Relaxed structures: Sc2TeS

Biaxial strain was applied to Sc2TeS in the (0001) plane. Positive strain is tensile. Indices refer to the conventional cell of the ordered crystal (P63/mmc). The atoms and the rest of the lattice relaxed, so that the only stress is the imposed one.

Sc2TeS (P63/mmc), relaxed in LDA (GPAW):
{"group": "P6_3/mmc", "cell": {"a": 3.745, "c": 12.867}, "sites": [["S", "2a", 0, 0, 0], ["Sc", "4f", "1/3", "2/3", 0.6013], ["Te", "2c", "1/3", "2/3", 0.25]]}

Sc2TeS (P63/mmc), relaxed in SCAN (VASP):
{"group": "P6_3/mmc", "cell": {"a": 3.854, "c": 13.068}, "sites": [["S", "2a", 0, 0, 0], ["Sc", "4f", "1/3", "2/3", 0.6012], ["Te", "2c", "1/3", "2/3", 0.25]]}

Sc2TeS (P63/mmc), relaxed in OFR2 (VASP):
{"group": "P6_3/mmc", "cell": {"a": 3.818, "c": 13.018}, "sites": [["S", "2a", 0, 0, 0], ["Sc", "4f", "1/3", "2/3", 0.6015], ["Te", "2c", "1/3", "2/3", 0.25]]}

Sc2TeS (P63/mmc), -1.2% biaxial strain in the (0001) plane, relaxed in r2SCAN (our DFT code):
{"group": "P6_3/mmc", "cell": {"a": 3.806, "c": 13.219}, "sites": [["S", "2a", 0, 0, 0], ["Sc", "4f", "1/3", "2/3", 0.6016], ["Te", "2c", "1/3", "2/3", 0.25]]}

Sc2TeS (P63/mmc), -1.2% biaxial strain in the (0001) plane, relaxed in PBEsol (our DFT code):
{"group": "P6_3/mmc", "cell": {"a": 3.742, "c": 13.138}, "sites": [["S", "2a", 0, 0, 0], ["Sc", "4f", "1/3", "2/3", 0.6016], ["Te", "2c", "1/3", "2/3", 0.25]]}

Sc2TeS (P63/mmc), -1.2% biaxial strain in the (0001) plane, relaxed in LDA (GPAW):
{"group": "P6_3/mmc", "cell": {"a": 3.7, "c": 12.997}, "sites": [["S", "2a", 0, 0, 0], ["Sc", "4f", "1/3", "2/3", 0.6017], ["Te", "2c", "1/3", "2/3", 0.25]]}

Sc2TeS (P63/mmc), -1.2% biaxial strain in the (0001) plane, relaxed in SCAN (VASP):
{"group": "P6_3/mmc", "cell": {"a": 3.808, "c": 13.229}, "sites": [["S", "2a", 0, 0, 0], ["Sc", "4f", "1/3", "2/3", 0.6024], ["Te", "2c", "1/3", "2/3", 0.25]]}

Sc2TeS (P63/mmc), -1.2% biaxial strain in the (0001) plane, relaxed in OFR2 (VASP):
{"group": "P6_3/mmc", "cell": {"a": 3.772, "c": 13.15}, "sites": [["S", "2a", 0, 0, 0], ["Sc", "4f", "1/3", "2/3", 0.602], ["Te", "2c", "1/3", "2/3", 0.25]]}

Sc2TeS (P63/mmc), -1.2% biaxial strain in the (0001) plane, relaxed in HSE06 (our DFT code):
{"group": "P6_3/mmc", "cell": {"a": 3.781, "c": 13.198}, "sites": [["S", "2a", 0, 0, 0], ["Sc", "4f", "1/3", "2/3", 0.6011], ["Te", "2c", "1/3", "2/3", 0.25]]}

Sc2TeS (P63/mmc), -2.4% biaxial strain in the (0001) plane, relaxed in r2SCAN (our DFT code):
{"group": "P6_3/mmc", "cell": {"a": 3.759, "c": 13.347}, "sites": [["S", "2a", 0, 0, 0], ["Sc", "4f", "1/3", "2/3", 0.6021], ["Te", "2c", "1/3", "2/3", 0.25]]}

Sc2TeS (P63/mmc), -2.4% biaxial strain in the (0001) plane, relaxed in PBEsol (our DFT code):
{"group": "P6_3/mmc", "cell": {"a": 3.696, "c": 13.275}, "sites": [["S", "2a", 0, 0, 0], ["Sc", "4f", "1/3", "2/3", 0.6021], ["Te", "2c", "1/3", "2/3", 0.25]]}

Sc2TeS (P63/mmc), -2.4% biaxial strain in the (0001) plane, relaxed in LDA (GPAW):
{"group": "P6_3/mmc", "cell": {"a": 3.655, "c": 13.133}, "sites": [["S", "2a", 0, 0, 0], ["Sc", "4f", "1/3", "2/3", 0.6022], ["Te", "2c", "1/3", "2/3", 0.25]]}

Sc2TeS (P63/mmc), -2.4% biaxial strain in the (0001) plane, relaxed in SCAN (VASP):
{"group": "P6_3/mmc", "cell": {"a": 3.761, "c": 13.348}, "sites": [["S", "2a", 0, 0, 0], ["Sc", "4f", "1/3", "2/3", 0.6028], ["Te", "2c", "1/3", "2/3", 0.25]]}

Sc2TeS (P63/mmc), -2.4% biaxial strain in the (0001) plane, relaxed in OFR2 (VASP):
{"group": "P6_3/mmc", "cell": {"a": 3.727, "c": 13.287}, "sites": [["S", "2a", 0, 0, 0], ["Sc", "4f", "1/3", "2/3", 0.6025], ["Te", "2c", "1/3", "2/3", 0.25]]}

Sc2TeS (P63/mmc), -2.4% biaxial strain in the (0001) plane, relaxed in HSE06 (our DFT code):
{"group": "P6_3/mmc", "cell": {"a": 3.735, "c": 13.324}, "sites": [["S", "2a", 0, 0, 0], ["Sc", "4f", "1/3", "2/3", 0.6017], ["Te", "2c", "1/3", "2/3", 0.25]]}

Sc2TeS (P63/mmc), -3.6% biaxial strain in the (0001) plane, relaxed in r2SCAN (our DFT code):
{"group": "P6_3/mmc", "cell": {"a": 3.713, "c": 13.481}, "sites": [["S", "2a", 0, 0, 0], ["Sc", "4f", "1/3", "2/3", 0.6026], ["Te", "2c", "1/3", "2/3", 0.25]]}

Sc2TeS (P63/mmc), -3.6% biaxial strain in the (0001) plane, relaxed in PBEsol (our DFT code):
{"group": "P6_3/mmc", "cell": {"a": 3.651, "c": 13.417}, "sites": [["S", "2a", 0, 0, 0], ["Sc", "4f", "1/3", "2/3", 0.6025], ["Te", "2c", "1/3", "2/3", 0.25]]}

Sc2TeS (P63/mmc), -3.6% biaxial strain in the (0001) plane, relaxed in LDA (GPAW):
{"group": "P6_3/mmc", "cell": {"a": 3.61, "c": 13.274}, "sites": [["S", "2a", 0, 0, 0], ["Sc", "4f", "1/3", "2/3", 0.6026], ["Te", "2c", "1/3", "2/3", 0.25]]}

Sc2TeS (P63/mmc), -3.6% biaxial strain in the (0001) plane, relaxed in SCAN (VASP):
{"group": "P6_3/mmc", "cell": {"a": 3.715, "c": 13.481}, "sites": [["S", "2a", 0, 0, 0], ["Sc", "4f", "1/3", "2/3", 0.6032], ["Te", "2c", "1/3", "2/3", 0.25]]}

Sc2TeS (P63/mmc), -3.6% biaxial strain in the (0001) plane, relaxed in OFR2 (VASP):
{"group": "P6_3/mmc", "cell": {"a": 3.681, "c": 13.429}, "sites": [["S", "2a", 0, 0, 0], ["Sc", "4f", "1/3", "2/3", 0.603], ["Te", "2c", "1/3", "2/3", 0.25]]}

Sc2TeS (P63/mmc), -3.6% biaxial strain in the (0001) plane, relaxed in HSE06 (our DFT code):
{"group": "P6_3/mmc", "cell": {"a": 3.689, "c": 13.461}, "sites": [["S", "2a", 0, 0, 0], ["Sc", "4f", "1/3", "2/3", 0.6024], ["Te", "2c", "1/3", "2/3", 0.25]]}

Sc2TeS (P63/mmc), -3.6% biaxial strain in the (0001) plane, other dimensions held, relaxed in r2SCAN (our DFT code):
{"group": "P6_3/mmc", "cell": {"a": 3.713, "c": 13.097}, "sites": [["S", "2a", 0, 0, 0], ["Sc", "4f", "1/3", "2/3", 0.6023], ["Te", "2c", "1/3", "2/3", 0.25]]}

Sc2TeS (P63/mmc), -3.6% biaxial strain in the (0001) plane, other dimensions held, relaxed in PBEsol (our DFT code):
{"group": "P6_3/mmc", "cell": {"a": 3.651, "c": 13.008}, "sites": [["S", "2a", 0, 0, 0], ["Sc", "4f", "1/3", "2/3", 0.6022], ["Te", "2c", "1/3", "2/3", 0.25]]}

Sc2TeS (P63/mmc), -3.6% biaxial strain in the (0001) plane, other dimensions held, relaxed in LDA (GPAW):
{"group": "P6_3/mmc", "cell": {"a": 3.61, "c": 12.867}, "sites": [["S", "2a", 0, 0, 0], ["Sc", "4f", "1/3", "2/3", 0.6023], ["Te", "2c", "1/3", "2/3", 0.25]]}

Sc2TeS (P63/mmc), -3.6% biaxial strain in the (0001) plane, other dimensions held, relaxed in SCAN (VASP):
{"group": "P6_3/mmc", "cell": {"a": 3.715, "c": 13.069}, "sites": [["S", "2a", 0, 0, 0], ["Sc", "4f", "1/3", "2/3", 0.6027], ["Te", "2c", "1/3", "2/3", 0.25]]}

Sc2TeS (P63/mmc), -3.6% biaxial strain in the (0001) plane, other dimensions held, relaxed in OFR2 (VASP):
{"group": "P6_3/mmc", "cell": {"a": 3.681, "c": 13.019}, "sites": [["S", "2a", 0, 0, 0], ["Sc", "4f", "1/3", "2/3", 0.6026], ["Te", "2c", "1/3", "2/3", 0.25]]}

Sc2TeS (P63/mmc), -3.6% biaxial strain in the (0001) plane, other dimensions held, relaxed in HSE06 (our DFT code):
{"group": "P6_3/mmc", "cell": {"a": 3.689, "c": 13.079}, "sites": [["S", "2a", 0, 0, 0], ["Sc", "4f", "1/3", "2/3", 0.6019], ["Te", "2c", "1/3", "2/3", 0.25]]}
